Relaxed structures from a DFT study of Ru(CH2C(CH)CH2) adsorbed on Ru(0001)

They can include metastable forms and reference structures, such as a clean host or a free molecule. Learned potentials proposed many of the starting structures, and made any amorphous part.

A slab (C4H5Ru65), relaxed in rev-vdW-DF2 with the first 32 atoms held:
74
Lattice="10.8425 0 0 -5.4212 9.3898 0 0 0 25" pbc="T T F"
Ru 0 1.565 6
Ru 2.711 1.565 6
Ru 5.421 1.565 6
Ru 8.132 1.565 6
Ru -1.355 3.912 6
Ru 1.355 3.912 6
Ru 4.066 3.912 6
Ru 6.777 3.912 6
Ru -2.711 6.26 6
Ru 0 6.26 6
Ru 2.711 6.26 6
Ru 5.421 6.26 6
Ru -4.066 8.607 6
Ru -1.355 8.607 6
Ru 1.355 8.607 6
Ru 4.066 8.607 6
Ru 1.355 0.783 8.138
Ru 4.066 0.783 8.138
Ru 6.777 0.783 8.138
Ru 9.487 0.783 8.138
Ru 0 3.13 8.138
Ru 2.711 3.13 8.138
Ru 5.421 3.13 8.138
Ru 8.132 3.13 8.138
Ru -1.355 5.477 8.138
Ru 1.355 5.477 8.138
Ru 4.066 5.477 8.138
Ru 6.777 5.477 8.138
Ru -2.711 7.825 8.138
Ru 0 7.825 8.138
Ru 2.711 7.825 8.138
Ru 5.421 7.825 8.138
Ru 6.791 3.923 10.249
Ru 0.002 1.561 10.263
Ru 2.71 1.564 10.271
Ru 5.425 1.573 10.28
Ru 8.138 1.56 10.264
Ru -1.35 3.903 10.26
Ru 1.347 3.926 10.262
Ru 4.072 3.899 10.271
Ru 5.415 6.249 10.27
Ru -2.699 6.261 10.273
Ru -0.002 6.262 10.276
Ru 2.73 6.254 10.256
Ru -4.052 8.604 10.267
Ru -1.359 8.602 10.27
Ru 1.362 8.598 10.258
Ru 4.061 8.607 10.268
Ru 1.336 0.772 12.325
Ru 6.793 0.76 12.33
Ru 9.476 0.778 12.327
Ru -0.002 3.118 12.331
Ru 8.119 3.124 12.325
Ru -1.361 5.464 12.321
Ru 6.821 5.478 12.326
Ru -2.69 7.83 12.324
Ru -0.038 7.861 12.318
Ru 4.076 0.777 12.373
Ru 2.558 3.034 12.387
Ru 5.561 3.066 12.386
Ru 1.317 5.459 12.362
Ru 5.433 7.828 12.36
Ru 2.693 7.872 12.389
Ru 4.104 5.471 12.503
C 2.659 6.461 13.858
Ru 4.013 3.236 14.171
H 1.672 6.023 14.266
C 5.09 6.57 14.255
H 5.096 7.712 14.318
C 3.802 5.987 14.613
H 5.96 6.149 14.777
C 3.737 4.823 15.499
H 2.742 4.639 15.938
H 4.541 4.775 16.252

A slab (C4H5Ru65), relaxed in rev-vdW-DF2 with the first 32 atoms held:
74
Lattice="10.8425 0 0 -5.4212 9.3898 0 0 0 25" pbc="T T F"
Ru 0 1.565 6
Ru 2.711 1.565 6
Ru 5.421 1.565 6
Ru 8.132 1.565 6
Ru -1.355 3.912 6
Ru 1.355 3.912 6
Ru 4.066 3.912 6
Ru 6.777 3.912 6
Ru -2.711 6.26 6
Ru 0 6.26 6
Ru 2.711 6.26 6
Ru 5.421 6.26 6
Ru -4.066 8.607 6
Ru -1.355 8.607 6
Ru 1.355 8.607 6
Ru 4.066 8.607 6
Ru 1.355 0.783 8.138
Ru 4.066 0.783 8.138
Ru 6.777 0.783 8.138
Ru 9.487 0.783 8.138
Ru 0 3.13 8.138
Ru 2.711 3.13 8.138
Ru 5.421 3.13 8.138
Ru 8.132 3.13 8.138
Ru -1.355 5.477 8.138
Ru 1.355 5.477 8.138
Ru 4.066 5.477 8.138
Ru 6.777 5.477 8.138
Ru -2.711 7.825 8.138
Ru 0 7.825 8.138
Ru 2.711 7.825 8.138
Ru 5.421 7.825 8.138
Ru 0.006 1.562 10.273
Ru 2.719 1.559 10.275
Ru 5.425 1.564 10.263
Ru 8.138 1.558 10.278
Ru -1.35 3.916 10.271
Ru 1.366 3.911 10.262
Ru 4.074 3.909 10.259
Ru 6.785 3.904 10.251
Ru -2.715 6.258 10.256
Ru -0.006 6.252 10.266
Ru 2.711 6.254 10.266
Ru 5.431 6.256 10.277
Ru -4.063 8.605 10.265
Ru -1.34 8.605 10.257
Ru 1.367 8.607 10.262
Ru 4.076 8.608 10.273
Ru 1.364 0.778 12.332
Ru 4.051 0.788 12.329
Ru 6.786 0.8 12.322
Ru 9.497 0.787 12.33
Ru -0.007 3.105 12.318
Ru 2.729 3.109 12.322
Ru 5.431 3.143 12.337
Ru 8.13 3.092 12.328
Ru 4.092 5.478 12.328
Ru 2.758 7.842 12.311
Ru -1.307 5.426 12.402
Ru 6.662 5.391 12.397
Ru 1.375 5.465 12.377
Ru 5.414 7.819 12.353
Ru 0.039 7.853 12.364
Ru -2.708 7.967 12.399
Ru -2.934 6.429 14.157
C -1.138 5.575 14.481
C 0.135 6.294 14.519
C 0.187 7.745 14.53
C 1.362 5.521 14.564
H 1.264 4.492 14.929
H 1.135 8.168 14.887
H -0.688 8.254 14.946
H -1.153 4.618 15.032
H 2.243 6.036 14.963

A slab (C4H5Ru65), relaxed in rev-vdW-DF2 with the first 32 atoms held:
74
Lattice="10.8425 0 0 -5.4212 9.3898 0 0 0 25" pbc="T T F"
Ru 0 1.565 6
Ru 2.711 1.565 6
Ru 5.421 1.565 6
Ru 8.132 1.565 6
Ru -1.355 3.912 6
Ru 1.355 3.912 6
Ru 4.066 3.912 6
Ru 6.777 3.912 6
Ru -2.711 6.26 6
Ru 0 6.26 6
Ru 2.711 6.26 6
Ru 5.421 6.26 6
Ru -4.066 8.607 6
Ru -1.355 8.607 6
Ru 1.355 8.607 6
Ru 4.066 8.607 6
Ru 1.355 0.783 8.138
Ru 4.066 0.783 8.138
Ru 6.777 0.783 8.138
Ru 9.487 0.783 8.138
Ru 0 3.13 8.138
Ru 2.711 3.13 8.138
Ru 5.421 3.13 8.138
Ru 8.132 3.13 8.138
Ru -1.355 5.477 8.138
Ru 1.355 5.477 8.138
Ru 4.066 5.477 8.138
Ru 6.777 5.477 8.138
Ru -2.711 7.825 8.138
Ru 0 7.825 8.138
Ru 2.711 7.825 8.138
Ru 5.421 7.825 8.138
Ru -1.368 3.92 10.24
Ru -4.062 8.586 10.244
Ru 0.014 1.564 10.273
Ru 2.711 1.551 10.269
Ru 5.437 1.574 10.291
Ru 8.152 1.56 10.279
Ru 1.344 3.913 10.26
Ru 4.065 3.917 10.256
Ru 6.767 3.909 10.292
Ru -2.693 6.254 10.269
Ru -0.001 6.262 10.252
Ru 2.725 6.257 10.268
Ru 5.434 6.251 10.258
Ru -1.345 8.605 10.273
Ru 1.363 8.606 10.271
Ru 4.078 8.613 10.281
Ru 4.106 0.74 12.335
Ru 6.816 0.773 12.341
Ru 8.123 3.129 12.329
Ru -1.351 5.454 12.33
Ru 6.823 5.493 12.33
Ru -2.714 7.835 12.328
Ru 0.007 7.838 12.321
Ru 5.419 7.797 12.329
Ru 2.744 7.857 12.329
Ru 1.487 0.668 12.365
Ru 9.462 0.754 12.385
Ru 2.678 3.129 12.438
Ru 5.414 3.106 12.369
Ru -0.047 3.263 12.367
Ru 1.365 5.501 12.381
Ru 4.095 5.497 12.383
C 3.892 4.125 13.912
Ru 0.693 1.956 14.135
H 4.719 3.57 14.438
C 1.758 5.311 14.499
C 2.59 4.088 14.564
H 2.307 6.213 14.805
H 0.806 5.221 15.04
C 2.111 2.946 15.357
H 2.882 2.201 15.606
H 1.502 3.231 16.235

A slab (C4H5Ru65), relaxed in rev-vdW-DF2 with the first 32 atoms held:
74
Lattice="10.8425 0 0 -5.4212 9.3898 0 0 0 25" pbc="T T F"
Ru 0 1.565 6
Ru 2.711 1.565 6
Ru 5.421 1.565 6
Ru 8.132 1.565 6
Ru -1.355 3.912 6
Ru 1.355 3.912 6
Ru 4.066 3.912 6
Ru 6.777 3.912 6
Ru -2.711 6.26 6
Ru 0 6.26 6
Ru 2.711 6.26 6
Ru 5.421 6.26 6
Ru -4.066 8.607 6
Ru -1.355 8.607 6
Ru 1.355 8.607 6
Ru 4.066 8.607 6
Ru 1.355 0.783 8.138
Ru 4.066 0.783 8.138
Ru 6.777 0.783 8.138
Ru 9.487 0.783 8.138
Ru 0 3.13 8.138
Ru 2.711 3.13 8.138
Ru 5.421 3.13 8.138
Ru 8.132 3.13 8.138
Ru -1.355 5.477 8.138
Ru 1.355 5.477 8.138
Ru 4.066 5.477 8.138
Ru 6.777 5.477 8.138
Ru -2.711 7.825 8.138
Ru 0 7.825 8.138
Ru 2.711 7.825 8.138
Ru 5.421 7.825 8.138
Ru 5.436 1.562 10.242
Ru -1.336 8.617 10.244
Ru 4.056 8.617 10.24
Ru 2.717 1.55 10.276
Ru 0.01 1.554 10.274
Ru 8.126 1.564 10.275
Ru -1.349 3.899 10.275
Ru 1.361 3.906 10.275
Ru 4.077 3.894 10.275
Ru 6.777 3.909 10.283
Ru -2.687 6.277 10.265
Ru 0.006 6.25 10.281
Ru 2.714 6.262 10.279
Ru 5.41 6.265 10.266
Ru -4.059 8.586 10.277
Ru 1.365 8.597 10.265
Ru 4.088 0.805 12.33
Ru 6.767 0.767 12.323
Ru 9.482 0.788 12.323
Ru 0.039 3.092 12.333
Ru 2.672 3.079 12.329
Ru -1.315 5.451 12.349
Ru 1.359 5.476 12.324
Ru -0.004 7.833 12.331
Ru 2.718 7.843 12.334
Ru 1.36 0.834 12.382
Ru 8.171 3.136 12.368
Ru 5.399 3.155 12.411
Ru 4.019 5.45 12.374
Ru 6.786 5.479 12.431
Ru -2.534 7.798 12.372
Ru 5.255 7.8 12.367
C 5.459 4.52 13.946
Ru -4.089 7.945 14.101
C 7.914 4.481 14.221
H 7.917 3.352 14.368
H 4.493 4.94 14.378
C 6.629 5.086 14.583
H -2.046 4.922 14.714
C 6.58 6.298 15.421
H 5.604 6.452 15.913
H -3.428 6.379 16.137

A slab (C4H5Ru65), relaxed in rev-vdW-DF2 with the first 32 atoms held:
74
Lattice="10.8425 0 0 -5.4212 9.3898 0 0 0 25" pbc="T T F"
Ru 0 1.565 6
Ru 2.711 1.565 6
Ru 5.421 1.565 6
Ru 8.132 1.565 6
Ru -1.355 3.912 6
Ru 1.355 3.912 6
Ru 4.066 3.912 6
Ru 6.777 3.912 6
Ru -2.711 6.26 6
Ru 0 6.26 6
Ru 2.711 6.26 6
Ru 5.421 6.26 6
Ru -4.066 8.607 6
Ru -1.355 8.607 6
Ru 1.355 8.607 6
Ru 4.066 8.607 6
Ru 1.355 0.783 8.138
Ru 4.066 0.783 8.138
Ru 6.777 0.783 8.138
Ru 9.487 0.783 8.138
Ru 0 3.13 8.138
Ru 2.711 3.13 8.138
Ru 5.421 3.13 8.138
Ru 8.132 3.13 8.138
Ru -1.355 5.477 8.138
Ru 1.355 5.477 8.138
Ru 4.066 5.477 8.138
Ru 6.777 5.477 8.138
Ru -2.711 7.825 8.138
Ru 0 7.825 8.138
Ru 2.711 7.825 8.138
Ru 5.421 7.825 8.138
Ru 0.013 1.569 10.26
Ru 2.715 1.563 10.278
Ru 5.432 1.561 10.275
Ru 8.132 1.558 10.271
Ru -1.351 3.905 10.27
Ru 1.359 3.908 10.273
Ru 4.076 3.912 10.275
Ru 6.784 3.913 10.269
Ru 2.712 6.25 10.266
Ru -2.707 6.262 10.268
Ru 0.01 6.259 10.27
Ru 5.428 6.263 10.272
Ru -4.06 8.604 10.263
Ru -1.346 8.613 10.257
Ru 1.357 8.595 10.259
Ru 4.075 8.61 10.255
Ru 1.375 0.777 12.322
Ru 4.035 0.791 12.33
Ru 2.718 3.137 12.329
Ru 5.411 3.145 12.329
Ru 0.016 3.154 12.323
Ru 8.13 3.161 12.332
Ru -1.357 5.479 12.335
Ru 4.06 5.487 12.333
Ru 6.779 5.481 12.333
Ru -2.701 7.833 12.337
Ru 5.427 7.813 12.331
Ru 9.517 0.8 12.372
Ru 6.781 0.887 12.41
Ru 1.347 5.476 12.357
Ru -0.133 7.744 12.384
Ru 2.815 7.767 12.368
Ru 1.484 8.374 14.184
C 9.45 0.885 14.543
C 6.896 1.048 14.452
H 9.685 1.944 14.761
H 10.238 0.255 14.984
C 8.112 0.577 15.098
H 6.047 1.368 15.075
C 2.453 8.977 16.093
H 3.285 8.409 16.515
H 1.558 9.054 16.723
